Relaxed point defects in AgCuBi2Na4 (C2/m)

Each is one defect in a periodic cell, named by the atoms that it adds and removes. Nearby atoms may have rearranged, and its site needn't be the most stable one. Unless it was free, the lattice is the bulk crystal's, which may come from another functional.

One Ag vacancy (Ag7Bi16Cu8Na32, net moment 0.9 μB), relaxed in r2SCAN+rVV10:
63
Lattice="-7.8808 -9.3471 -0.1877 7.8808 -9.3471 0.1877 -23.467 0 10.683" pbc="T T T"
Ag -3.94 -4.674 -0.094
Ag 0 -9.347 0
Ag 3.94 -4.674 0.094
Na -6.67 -12.352 1.245
Na -6.67 -6.342 1.245
Na -2.676 -17.031 1.327
Na -2.833 -11.027 1.319
Bi -5.695 -9.347 1.309
Na -2.833 -7.667 1.319
Na -2.676 -1.664 1.327
Bi -1.634 -14.015 1.449
Na 1.21 -12.337 1.413
Na 1.21 -6.357 1.413
Bi -1.634 -4.679 1.449
Bi 2.32 -9.347 1.537
Cu -3.9 -14.023 2.719
Cu -3.9 -4.671 2.719
Cu -7.74 -9.347 2.836
Cu 0.033 -9.347 2.777
Na -12.923 -11.04 3.902
Bi -10.109 -9.347 3.927
Na -12.923 -7.654 3.902
Na -9.02 -15.698 4.005
Bi -6.166 -14.023 3.992
Na -8.998 -12.341 4.025
Na -8.998 -6.353 4.025
Bi -6.166 -4.671 3.992
Na -9.02 -2.996 4.005
Na -5.092 -11.005 4.082
Bi -2.241 -9.347 4.059
Na -5.092 -7.689 4.082
Ag -15.628 -9.347 5.138
Ag -11.733 -14.022 5.341
Ag -11.733 -4.673 5.341
Ag -7.839 -9.347 5.545
Na -18.375 -11.005 6.601
Bi -21.226 -9.347 6.624
Na -18.375 -7.689 6.601
Na -14.447 -15.698 6.678
Bi -17.301 -14.023 6.691
Na -14.469 -12.341 6.658
Na -14.469 -6.353 6.658
Bi -17.301 -4.671 6.691
Na -14.447 -2.996 6.678
Na -10.544 -11.04 6.781
Bi -13.358 -9.347 6.756
Na -10.544 -7.654 6.781
Cu -15.727 -9.347 7.847
Cu -23.5 -9.347 7.906
Cu -19.567 -14.023 7.964
Cu -19.567 -4.671 7.964
Bi -25.786 -9.347 9.146
Bi -21.833 -14.015 9.234
Bi -21.833 -4.679 9.234
Na -24.677 -12.337 9.27
Na -24.677 -6.357 9.27
Na -20.791 -17.031 9.356
Na -16.797 -12.352 9.438
Na -20.634 -11.027 9.364
Bi -17.772 -9.347 9.374
Na -20.634 -7.667 9.364
Na -16.797 -6.342 9.438
Na -20.791 -1.664 9.356
